Relaxed structures from a DFT study of the bcc Mo(110) / Si-terminated fluorite CoSi2(111) junction

They can include metastable forms and reference structures, such as a clean host or a free molecule. Learned potentials proposed many of the starting structures, and made any amorphous part.

The stack (33 Co, 75 Mo and 66 Si atoms), relaxed in r2SCAN under constraints:
174
Lattice="10.1375 0 0 1.5512 10.0176 0 0 0 35" pbc="T T F"
Mo 3.769 0.334 6.5
Mo 1.169 1.002 6.5
Mo 8.706 1.67 6.5
Mo 6.107 2.337 6.5
Mo 3.507 3.005 6.5
Mo 0.907 3.673 6.5
Mo 8.444 4.341 6.5
Mo 5.844 5.009 6.5
Mo 3.244 5.677 6.5
Mo 10.782 6.344 6.5
Mo 8.182 7.012 6.5
Mo 5.582 7.68 6.5
Mo 2.982 8.348 6.5
Mo 10.52 9.016 6.5
Mo 7.92 9.684 6.5
Mo 0 0 8.762
Mo 7.538 0.668 8.762
Mo 4.938 1.336 8.762
Mo 2.338 2.004 8.762
Mo 9.875 2.671 8.762
Mo 7.275 3.339 8.762
Mo 4.675 4.007 8.762
Mo 2.076 4.675 8.762
Mo 9.613 5.343 8.762
Mo 7.013 6.011 8.762
Mo 4.413 6.678 8.762
Mo 1.813 7.346 8.762
Mo 9.351 8.014 8.762
Mo 6.751 8.682 8.762
Mo 4.151 9.35 8.762
Mo 3.775 0.316 11.014
Mo 1.161 0.997 11.01
Mo 8.702 1.664 11.02
Mo 6.115 2.335 10.999
Mo 3.502 3.011 10.991
Mo 0.886 3.691 11.019
Mo 8.445 4.351 11.044
Mo 5.853 5.023 11.007
Mo 3.235 5.696 11.019
Mo 5.597 7.68 11.042
Mo 2.982 8.347 11.025
Mo 10.524 9.004 11.031
Mo 7.936 9.664 11.033
Mo 10.767 6.362 11.056
Mo 8.188 7.012 11.059
Mo 4.937 1.305 13.198
Mo 2.309 2.012 13.167
Mo 4.69 4.035 13.17
Mo 7.51 0.62 13.268
Mo 9.844 2.682 13.282
Mo 7.273 3.338 13.262
Mo 2.057 4.723 13.258
Mo 7.035 6.016 13.327
Mo 4.431 6.714 13.268
Mo 1.815 7.359 13.319
Mo 4.155 9.337 13.279
Mo 11.682 10.004 13.26
Mo 9.605 5.342 13.373
Mo 9.352 8.002 13.404
Mo 6.774 8.658 13.388
Mo 3.505 3.033 15.207
Mo 1.199 1.043 15.404
Mo 8.576 1.531 15.43
Mo 6.079 2.205 15.416
Mo 5.821 5.005 15.434
Mo 3.884 0.348 15.47
Mo 0.874 3.679 15.518
Mo 3.306 5.799 15.48
Mo 3.047 8.431 15.612
Mo 10.554 9.003 15.581
Mo 8.363 4.276 15.715
Mo 8.199 6.988 15.656
Mo 5.685 7.753 15.655
Mo 10.818 6.349 15.856
Mo 7.987 9.668 16.39
Si 2.813 1.811 17.242
Si 4.882 3.462 17.211
Co 9.59 2.355 17.314
Si 2.586 4.292 17.282
Si 0.475 0.21 17.561
Si 7.261 1.973 17.699
Si 6.746 5.648 17.671
Si 9.533 7.983 17.732
Si 10.078 4.576 17.793
Si 2.839 6.937 17.791
Si 5.755 9.321 17.807
Co 5.024 1.405 18.216
Co 8.531 0.15 18.31
Co 7.304 7.727 18.299
Co 4.412 5.275 18.373
Co 3.632 8.957 18.539
Co 1.423 2.875 18.613
Co 8.024 3.955 18.554
Co 10.9 6.481 18.654
Si 5.136 7.286 19.23
Si 7.992 9.795 19.2
Si 8.699 6.076 19.32
Si 1.444 8.562 19.323
Si 2.83 0.997 19.405
Si 5.883 3.565 19.35
Si 9.391 2.244 19.454
Si 2.185 4.891 19.486
Si 5.028 1.466 20.69
Si 7.268 7.723 20.727
Si 8.614 0.193 20.754
Si 4.378 5.22 20.773
Si 3.654 8.958 20.836
Si 1.454 2.724 20.89
Si 7.984 3.969 20.86
Si 10.868 6.483 20.921
Co 5.115 7.292 21.525
Co 7.995 9.813 21.481
Co 2.892 1.036 21.59
Co 9.391 2.256 21.614
Co 5.779 3.52 21.55
Co 2.212 4.803 21.644
Co 8.676 6.063 21.582
Co 1.474 8.584 21.575
Si 0.712 0.609 22.324
Si 7.2 1.845 22.304
Si 3.636 3.11 22.316
Si 10.132 4.377 22.323
Si 6.513 5.611 22.305
Si 2.941 6.909 22.309
Si 9.421 8.155 22.3
Si 5.861 9.363 22.293
Si 2.869 1.036 23.88
Si 9.399 2.288 23.88
Si 5.791 3.541 23.88
Si 2.184 4.793 23.88
Si 8.713 6.045 23.88
Si 5.106 7.297 23.88
Si 1.498 8.549 23.88
Si 8.028 9.802 23.88
Co 0.697 0.614 24.609
Co 7.227 1.866 24.609
Co 3.619 3.118 24.609
Co 10.149 4.37 24.609
Co 6.541 5.622 24.609
Co 2.934 6.875 24.609
Co 9.463 8.127 24.609
Co 5.856 9.379 24.609
Si 8.662 0.191 25.338
Si 5.055 1.443 25.338
Si 1.447 2.695 25.338
Si 7.977 3.948 25.338
Si 4.369 5.2 25.338
Si 10.899 6.452 25.338
Si 7.291 7.704 25.338
Si 3.684 8.956 25.338
Si 0.699 0.611 26.909
Si 7.229 1.863 26.909
Si 3.621 3.115 26.909
Si 10.151 4.367 26.909
Si 6.544 5.619 26.909
Si 2.936 6.872 26.909
Si 9.466 8.124 26.909
Si 5.858 9.376 26.909
Co 8.665 0.188 27.638
Co 5.057 1.44 27.638
Co 1.449 2.692 27.638
Co 7.979 3.945 27.638
Co 4.371 5.197 27.638
Co 10.901 6.449 27.638
Co 7.294 7.701 27.638
Co 3.686 8.953 27.638
Si 2.885 1.018 28.367
Si 9.415 2.27 28.367
Si 5.807 3.522 28.367
Si 2.199 4.774 28.367
Si 8.729 6.027 28.367
Si 5.121 7.279 28.367
Si 1.514 8.531 28.367
Si 8.044 9.783 28.367

One of the parted halves (75 Mo atoms), relaxed in r2SCAN with the first 30 atoms held:
75
Lattice="10.1375 0 0 1.5512 10.0176 0 0 0 35" pbc="T T F"
Mo 3.769 0.334 6.5
Mo 1.169 1.002 6.5
Mo 8.706 1.67 6.5
Mo 6.107 2.337 6.5
Mo 3.507 3.005 6.5
Mo 0.907 3.673 6.5
Mo 8.444 4.341 6.5
Mo 5.844 5.009 6.5
Mo 3.244 5.677 6.5
Mo 10.782 6.344 6.5
Mo 8.182 7.012 6.5
Mo 5.582 7.68 6.5
Mo 2.982 8.348 6.5
Mo 10.52 9.016 6.5
Mo 7.92 9.684 6.5
Mo 0 0 8.762
Mo 7.538 0.668 8.762
Mo 4.938 1.336 8.762
Mo 2.338 2.004 8.762
Mo 9.875 2.671 8.762
Mo 7.275 3.339 8.762
Mo 4.675 4.007 8.762
Mo 2.076 4.675 8.762
Mo 9.613 5.343 8.762
Mo 7.013 6.011 8.762
Mo 4.413 6.678 8.762
Mo 1.813 7.346 8.762
Mo 9.351 8.014 8.762
Mo 6.751 8.682 8.762
Mo 4.151 9.35 8.762
Mo 3.769 0.334 11.022
Mo 1.169 1.001 11.022
Mo 8.706 1.669 11.022
Mo 6.106 2.337 11.022
Mo 3.506 3.005 11.022
Mo 0.907 3.673 11.022
Mo 8.444 4.341 11.022
Mo 5.844 5.008 11.022
Mo 3.244 5.676 11.022
Mo 10.782 6.344 11.022
Mo 8.182 7.012 11.022
Mo 5.582 7.68 11.022
Mo 2.982 8.348 11.022
Mo 10.52 9.015 11.022
Mo 7.92 9.683 11.022
Mo 0 -0.001 13.286
Mo 7.537 0.667 13.287
Mo 4.937 1.335 13.286
Mo 2.337 2.003 13.286
Mo 9.875 2.67 13.286
Mo 7.275 3.339 13.286
Mo 4.675 4.007 13.286
Mo 2.075 4.674 13.286
Mo 9.613 5.342 13.286
Mo 7.013 6.01 13.286
Mo 4.413 6.678 13.287
Mo 1.813 7.346 13.286
Mo 9.351 8.014 13.286
Mo 6.751 8.681 13.286
Mo 4.151 9.349 13.286
Mo 3.769 0.332 15.459
Mo 1.168 1.001 15.459
Mo 8.706 1.668 15.459
Mo 6.105 2.337 15.459
Mo 3.506 3.005 15.46
Mo 0.906 3.672 15.46
Mo 8.444 4.34 15.459
Mo 5.844 5.007 15.46
Mo 3.245 5.675 15.46
Mo 10.782 6.343 15.458
Mo 8.181 7.012 15.46
Mo 5.581 7.679 15.46
Mo 2.981 8.348 15.459
Mo 10.519 9.015 15.46
Mo 7.92 9.682 15.46

One of the parted halves (32 Co and 64 Si atoms), relaxed in r2SCAN with the first 48 atoms held:
96
Lattice="10.1375 0 0 1.5512 10.0176 0 0 0 35" pbc="T T F"
Si 9.079 0.633 23.446
Si 5.471 1.885 23.446
Si 1.863 3.137 23.446
Si 8.393 4.39 23.446
Si 4.785 5.642 23.446
Si 1.178 6.894 23.446
Si 7.708 8.146 23.446
Si 4.1 9.398 23.446
Co 1.113 1.056 24.174
Co 7.643 2.308 24.174
Co 4.035 3.56 24.174
Co 10.565 4.812 24.174
Co 6.958 6.064 24.174
Co 3.35 7.317 24.174
Co 9.88 8.569 24.174
Co 6.272 9.821 24.174
Si 6.893 0.226 24.903
Si 3.285 1.478 24.903
Si 9.815 2.73 24.903
Si 6.208 3.983 24.903
Si 2.6 5.235 24.903
Si 9.13 6.487 24.903
Si 5.522 7.739 24.903
Si 1.914 8.991 24.903
Si 1.111 1.058 26.475
Si 7.641 2.311 26.475
Si 4.033 3.563 26.475
Si 10.563 4.815 26.475
Si 6.955 6.067 26.475
Si 3.348 7.319 26.475
Si 9.877 8.572 26.475
Si 6.27 9.824 26.475
Co 6.891 0.229 27.204
Co 3.283 1.481 27.204
Co 9.813 2.733 27.204
Co 6.205 3.985 27.204
Co 2.598 5.238 27.204
Co 9.127 6.49 27.204
Co 5.52 7.742 27.204
Co 1.912 8.994 27.204
Si 9.063 0.651 27.932
Si 5.455 1.904 27.932
Si 1.848 3.156 27.932
Si 8.377 4.408 27.932
Si 4.77 5.66 27.932
Si 1.162 6.912 27.932
Si 7.692 8.165 27.932
Si 4.084 9.417 27.932
Si 9.902 8.554 17.55
Si 1.137 1.041 17.551
Si 7.666 2.293 17.551
Si 4.058 3.546 17.551
Si 10.588 4.798 17.551
Si 6.98 6.05 17.551
Si 3.373 7.302 17.551
Si 6.295 9.807 17.552
Co 6.918 0.21 18.152
Co 3.311 1.462 18.152
Co 9.841 2.714 18.151
Co 6.233 3.967 18.152
Co 2.625 5.219 18.151
Co 9.154 6.471 18.151
Co 5.547 7.723 18.151
Co 1.939 8.975 18.151
Si 9.093 0.631 18.851
Si 5.485 1.884 18.851
Si 1.877 3.136 18.852
Si 8.407 4.388 18.851
Si 4.799 5.64 18.851
Si 1.191 6.893 18.851
Si 7.721 8.145 18.851
Si 4.114 9.397 18.851
Si 6.917 0.21 20.425
Si 3.309 1.462 20.425
Si 9.839 2.714 20.425
Si 6.231 3.966 20.425
Si 2.623 5.219 20.424
Si 9.153 6.471 20.424
Si 5.546 7.723 20.424
Si 1.938 8.975 20.424
Co 9.092 0.632 21.156
Co 5.485 1.885 21.156
Co 1.877 3.137 21.156
Co 8.407 4.389 21.156
Co 4.799 5.641 21.156
Co 1.191 6.894 21.156
Co 7.721 8.145 21.156
Co 4.113 9.398 21.156
Si 1.128 1.055 21.857
Si 7.658 2.307 21.857
Si 4.05 3.56 21.857
Si 10.58 4.812 21.857
Si 6.973 6.064 21.857
Si 3.365 7.316 21.857
Si 9.895 8.568 21.857
Si 6.287 9.821 21.857
